Relaxed structures: P63/mmc PtSn(10-11) on Im-3m V(110)

3 cells of PtSn(10-11) on 13 of V(110), with [1-210] along [1-10]; the film is strained by +2.1% and −1.2% in the plane and −0.2% along its normal. The learned potential PET-MAD placed the film on the substrate, for up to three pairs of terminations. DFT then relaxed up to 6 Å on each side of the interface, with the rest of the substrate held and the rest of the film rigid, and the same atoms of each slab alone.

The interface (24 Pt, 24 Sn and 78 V atoms), relaxed in r2SCAN+rVV10:
126
Lattice="-3.4397 2.4322 0 -12.8989 -14.5935 0 0 0 35.84" pbc="T T F"
V -12.036 -13.389 6.832
V -12.896 -10.957 6.832
V -10.317 -10.957 6.832
V -11.177 -8.525 6.832
V -8.597 -8.525 6.832
V -9.457 -6.093 6.832
V -6.877 -6.093 6.832
V -7.737 -3.66 6.832
V -5.157 -3.66 6.832
V -6.017 -1.228 6.832
V -3.437 -1.228 6.832
V -4.297 1.204 6.832
V -1.717 1.204 6.832
V -13.758 -12.17 8.797
V -11.178 -12.17 8.797
V -12.038 -9.738 8.797
V -9.459 -9.738 8.797
V -10.318 -7.306 8.797
V -7.739 -7.306 8.797
V -8.599 -4.874 8.797
V -6.019 -4.874 8.797
V -6.879 -2.441 8.797
V -4.299 -2.441 8.797
V -5.159 -0.009 8.797
V -2.579 -0.009 8.797
V -3.439 2.423 8.797
V -12.04 -13.379 10.932
V -12.9 -10.947 10.932
V -10.32 -10.947 10.932
V -11.18 -8.515 10.932
V -8.6 -8.515 10.932
V -9.46 -6.082 10.932
V -6.88 -6.082 10.932
V -7.74 -3.65 10.932
V -5.16 -3.65 10.932
V -6.02 -1.218 10.932
V -3.44 -1.218 10.932
V -4.3 1.214 10.932
V -1.721 1.214 10.932
V -12.898 -14.587 13.05
V -13.779 -12.182 13.036
V -11.203 -12.183 13.011
V -12.049 -9.731 12.988
V -9.458 -9.713 12.98
V -10.315 -7.278 12.992
V -7.731 -7.278 13.037
V -8.591 -4.86 13.034
V -6.014 -4.873 13.023
V -6.869 -2.44 12.989
V -4.274 -2.417 12.998
V -5.141 0.014 12.998
V -2.574 0.004 13.046
V -10.329 -10.935 15.022
V -11.184 -8.494 15.001
V -5.975 -1.209 15.047
V -12.025 -13.342 15.145
V -12.914 -10.944 15.056
V -8.622 -8.521 15.075
V -9.476 -6.09 15.109
V -6.896 -6.111 15.139
V -7.756 -3.707 15.086
V -5.148 -3.686 15.062
V -3.4 -1.195 15.104
V -4.266 1.253 15.138
V -14.588 -13.328 15.175
V -12.063 -9.736 16.994
V -6.876 -2.503 17.009
V -4.273 -2.488 17.007
V -9.512 -9.752 17.113
V -10.361 -7.326 17.113
V -2.502 0.099 17.132
V -12.826 -14.475 17.234
V -11.146 -12.088 17.203
V -7.806 -7.37 17.2
V -8.665 -4.959 17.246
V -6.03 -4.95 17.16
V -5.101 0.026 17.155
V -13.696 -12.044 17.307
Pt -11.29 -8.561 19.054
Pt -7.635 -3.646 19.145
Pt -6.07 -1.42 19.091
Sn -3.423 -1.297 19.315
Pt -4.172 1.375 19.26
Pt -11.959 -13.199 19.427
Pt -9.705 -6.367 19.468
Sn -12.729 -10.605 19.662
Sn -7.016 -6.218 19.674
Sn -14.532 -13.222 20.236
Sn -8.949 -8.903 20.31
Sn -5.109 -3.78 20.266
Pt -10.527 -11.056 21.33
Pt -8.646 -4.585 21.567
Pt -3.072 -0.427 21.676
Sn -11.892 -12.931 22.626
Sn -9.948 -6.552 22.682
Sn -4.475 -2.346 22.797
Pt -7.299 -2.605 22.945
Pt -14.597 -13.104 22.967
Pt -9.215 -9.185 22.982
Sn -11.959 -9.422 23.071
Sn -6.573 -5.276 23.165
Sn -4.468 1.239 23.2
Pt -13.351 -11.314 24.44
Pt -7.905 -7.261 24.44
Pt -5.899 -0.775 24.44
Sn -14.735 -13.275 25.716
Sn -9.288 -9.221 25.716
Sn -7.282 -2.735 25.716
Pt -12.022 -9.438 25.895
Pt -6.576 -5.384 25.895
Pt -4.569 1.102 25.895
Sn -11.327 -12.101 26.134
Sn -9.32 -5.615 26.134
Sn -3.874 -1.561 26.134
Pt -12.743 -14.104 27.469
Pt -10.736 -7.618 27.469
Pt -5.29 -3.564 27.469
Sn -12.118 -9.581 28.678
Sn -6.672 -5.527 28.678
Sn -4.665 0.959 28.678
Pt -11.321 -12.106 28.789
Pt -9.314 -5.62 28.789
Pt -3.868 -1.567 28.789
Sn -14.054 -12.316 29.058
Sn -8.608 -8.262 29.058
Sn -6.601 -1.776 29.058

The strained slab of P63/mmc PtSn(10-11) alone (24 Pt and 24 Sn atoms), relaxed in r2SCAN+rVV10:
48
Lattice="-3.4397 2.4322 0 -12.8989 -14.5935 0 0 0 24" pbc="T T F"
Sn -7.211 -2.66 7.033
Sn -3.726 -1.384 6.983
Pt -11.331 -8.507 7.125
Sn -12.777 -10.527 7.638
Sn -7.079 -6.134 7.738
Pt -4.399 1.317 7.904
Pt -9.798 -6.338 7.999
Sn -14.672 -13.212 8.106
Pt -12.017 -13.109 8.107
Sn -9.068 -8.954 8.231
Pt -5.969 -0.909 8.612
Pt -5.546 -3.952 8.73
Pt -10.573 -11.052 9.378
Pt -8.435 -4.392 9.437
Pt -3.133 -0.541 9.611
Sn -9.865 -6.413 10.674
Sn -4.471 -2.434 10.739
Sn -11.921 -12.967 10.752
Pt -14.637 -13.162 10.939
Pt -9.209 -9.134 10.915
Pt -7.19 -2.632 10.965
Sn -11.958 -9.369 11.079
Sn -4.477 1.207 11.147
Sn -6.49 -5.289 11.177
Pt -13.333 -11.315 12.436
Pt -7.887 -7.262 12.436
Pt -5.88 -0.776 12.436
Sn -14.716 -13.276 13.713
Sn -9.27 -9.222 13.713
Sn -7.264 -2.736 13.713
Pt -12.004 -9.439 13.891
Pt -6.558 -5.385 13.891
Pt -4.551 1.101 13.891
Sn -11.308 -12.102 14.13
Sn -9.302 -5.616 14.13
Sn -3.856 -1.562 14.13
Pt -12.725 -14.105 15.465
Pt -10.718 -7.619 15.465
Pt -5.272 -3.565 15.465
Sn -12.1 -9.582 16.674
Sn -6.653 -5.529 16.674
Sn -4.647 0.957 16.674
Pt -11.302 -12.107 16.785
Pt -9.296 -5.621 16.785
Pt -3.85 -1.568 16.785
Sn -14.036 -12.317 17.054
Sn -8.589 -8.263 17.054
Sn -6.583 -1.777 17.054

The interface (24 Pt, 24 Sn and 78 V atoms), relaxed in r2SCAN+rVV10:
126
Lattice="-3.4397 2.4322 0 -12.8989 -14.5935 0 0 0 35.84" pbc="T T F"
V -12.036 -13.389 6.584
V -12.896 -10.957 6.584
V -10.317 -10.957 6.584
V -11.177 -8.525 6.584
V -8.597 -8.525 6.584
V -9.457 -6.093 6.584
V -6.877 -6.093 6.584
V -7.737 -3.66 6.584
V -5.157 -3.66 6.584
V -6.017 -1.228 6.584
V -3.437 -1.228 6.584
V -4.297 1.204 6.584
V -1.717 1.204 6.584
V -13.758 -12.17 8.549
V -11.178 -12.17 8.549
V -12.038 -9.738 8.549
V -9.459 -9.738 8.549
V -10.318 -7.306 8.549
V -7.739 -7.306 8.549
V -8.599 -4.874 8.549
V -6.019 -4.874 8.549
V -6.879 -2.441 8.549
V -4.299 -2.441 8.549
V -5.159 -0.009 8.549
V -2.579 -0.009 8.549
V -3.439 2.423 8.549
V -12.04 -13.379 10.684
V -12.9 -10.947 10.684
V -10.32 -10.947 10.684
V -11.18 -8.515 10.684
V -8.6 -8.515 10.684
V -9.46 -6.082 10.684
V -6.88 -6.082 10.684
V -7.74 -3.65 10.684
V -5.16 -3.65 10.684
V -6.02 -1.218 10.684
V -3.44 -1.218 10.684
V -4.3 1.214 10.684
V -1.721 1.214 10.684
V -13.832 -12.189 12.708
V -11.217 -12.149 12.682
V -12.04 -9.655 12.696
V -6.798 -2.48 12.736
V -9.45 -9.651 12.757
V -7.722 -7.301 12.806
V -10.307 -7.249 12.829
V -8.558 -4.919 12.793
V -5.949 -4.924 12.756
V -4.238 -2.457 12.768
V -5.146 -0.008 12.799
V -2.623 -0.01 12.827
V -0.072 -0.024 12.791
V -12.955 -10.91 14.643
V -12.17 -13.415 14.724
V -10.305 -10.806 14.668
V -7.569 -3.775 14.826
V -4.987 -3.789 14.789
V -11.227 -8.445 14.903
V -6.789 -6.161 14.9
V -5.883 -1.281 14.866
V -3.397 -1.2 14.911
V -1.819 1.234 14.938
V -8.641 -8.46 14.98
V -9.451 -6.083 14.953
V -4.35 1.239 14.985
V -11.227 -12.09 16.361
V -4.103 -2.58 16.733
V -13.789 -11.986 16.826
V -12.202 -9.799 16.849
V -8.421 -4.9 16.901
V -12.959 -14.411 16.975
V -9.646 -9.79 17.002
V -10.491 -7.286 16.996
V -7.743 -7.262 17.029
V -5.678 -5.068 16.954
V -6.52 -2.701 16.969
V -5.139 0.046 17.027
V -2.65 0.112 17.144
Sn -11.763 -12.408 18.953
Pt -14.581 -12.781 19.092
Pt -8.939 -8.494 19.09
Pt -4.155 -4.15 19.073
Sn -9.68 -5.789 19.219
Sn -4.438 -1.525 19.173
Sn -11.653 -8.702 19.343
Sn -6.847 -4.36 19.402
Sn -0.93 -0.759 19.407
Pt -13.162 -10.708 20.582
Pt -7.75 -6.602 20.837
Pt -2.488 -2.501 20.789
Sn -14.621 -12.584 21.884
Sn -9.171 -8.627 21.881
Sn -7.223 -2.076 21.905
Pt -11.881 -8.818 22.121
Pt -6.462 -4.656 22.15
Pt -1.031 -0.617 22.145
Sn -11.168 -11.488 22.318
Sn -9.18 -4.908 22.447
Sn -3.803 -0.811 22.433
Pt -12.596 -13.399 23.636
Pt -10.589 -6.949 23.635
Pt -5.166 -2.851 23.666
Sn -11.993 -8.889 24.916
Sn -6.547 -4.835 24.916
Sn -1.101 -0.782 24.916
Pt -11.283 -11.535 25.115
Pt -9.276 -5.048 25.115
Pt -3.83 -0.995 25.115
Sn -14.01 -11.744 25.327
Sn -8.563 -7.69 25.327
Sn -6.557 -1.204 25.327
Pt -9.959 -9.661 26.583
Pt -7.953 -3.175 26.583
Pt -2.506 0.879 26.583
Sn -11.357 -11.634 27.867
Sn -9.35 -5.148 27.867
Sn -3.904 -1.095 27.867
Pt -14.08 -11.846 28.025
Pt -8.634 -7.792 28.025
Pt -6.628 -1.306 28.025
Sn -11.313 -7.932 28.384
Sn -5.867 -3.878 28.384
Sn -0.42 0.176 28.384
Pt -12.703 -9.883 29.273
Pt -7.256 -5.829 29.273
Pt -1.81 -1.776 29.273

The strained slab of P63/mmc PtSn(10-11) alone (24 Pt and 24 Sn atoms), relaxed in r2SCAN+rVV10:
48
Lattice="-3.4397 2.4322 0 -12.8989 -14.5935 0 0 0 24" pbc="T T F"
Sn -11.856 -12.416 6.868
Sn -9.849 -5.931 6.868
Sn -4.403 -1.877 6.868
Pt -14.588 -12.642 7.147
Pt -9.142 -8.589 7.147
Pt -7.136 -2.103 7.147
Sn -11.795 -8.691 7.236
Sn -6.349 -4.637 7.235
Sn -0.903 -0.583 7.236
Pt -13.188 -10.651 8.467
Pt -7.742 -6.598 8.467
Pt -2.295 -2.544 8.467
Sn -14.599 -12.646 9.786
Sn -9.153 -8.592 9.786
Sn -7.146 -2.106 9.786
Pt -11.89 -8.812 10.013
Pt -6.443 -4.759 10.013
Pt -0.997 -0.705 10.013
Sn -11.176 -11.454 10.2
Sn -9.17 -4.968 10.2
Sn -3.724 -0.914 10.2
Pt -12.573 -13.429 11.488
Pt -10.566 -6.943 11.488
Pt -5.12 -2.889 11.488
Sn -11.958 -8.91 12.767
Sn -6.512 -4.856 12.767
Sn -1.066 -0.803 12.767
Pt -11.248 -11.555 12.965
Pt -9.242 -5.069 12.965
Pt -3.795 -1.016 12.965
Sn -13.975 -11.765 13.177
Sn -8.529 -7.711 13.177
Sn -6.522 -1.225 13.177
Pt -9.925 -9.681 14.433
Pt -7.918 -3.195 14.433
Pt -2.472 0.858 14.433
Sn -11.322 -11.655 15.717
Sn -9.316 -5.169 15.717
Sn -3.869 -1.115 15.717
Pt -14.046 -11.867 15.875
Pt -8.6 -7.813 15.875
Pt -6.593 -1.327 15.875
Sn -11.278 -7.953 16.235
Sn -5.832 -3.899 16.235
Sn -0.386 0.155 16.235
Pt -12.668 -9.904 17.124
Pt -7.222 -5.85 17.124
Pt -1.776 -1.797 17.124
